Relaxed crystal structures

Sc2SeS2 (Immm), relaxed in HSE06:
{"group": "Immm", "cell": {"a": 3.758, "b": 5.101, "c": 11.895}, "sites": [["Sc", "4i", 0, 0, 0.1627], ["Se", "2b", 0, 0.5, 0.5], ["S", "4j", 0.5, 0, 0.3083]]}

Sc3InS6 (I41/amd), relaxed in HSE06:
{"group": "I4_1/amd", "origin": 2, "cell": {"a": 7.567, "c": 32.135}, "sites": [["In", "8e", 0, 0.25, 0.2044], ["Sc", "8c", 0, 0, 0], ["Sc", "16h", 0, 0.9805, 0.3321], ["S", "16h", 0, 0.9882, 0.2513], ["S", "16h", 0, 0.0179, 0.0783], ["S", "16h", 0, 0.0226, 0.4132]]}

Sc2TeS2 (Immm), relaxed in HSE06:
{"group": "Immm", "cell": {"a": 3.91, "b": 5.082, "c": 12.645}, "sites": [["Sc", "4i", 0, 0, 0.1696], ["Te", "2b", 0, 0.5, 0.5], ["S", "4j", 0.5, 0, 0.3012]]}
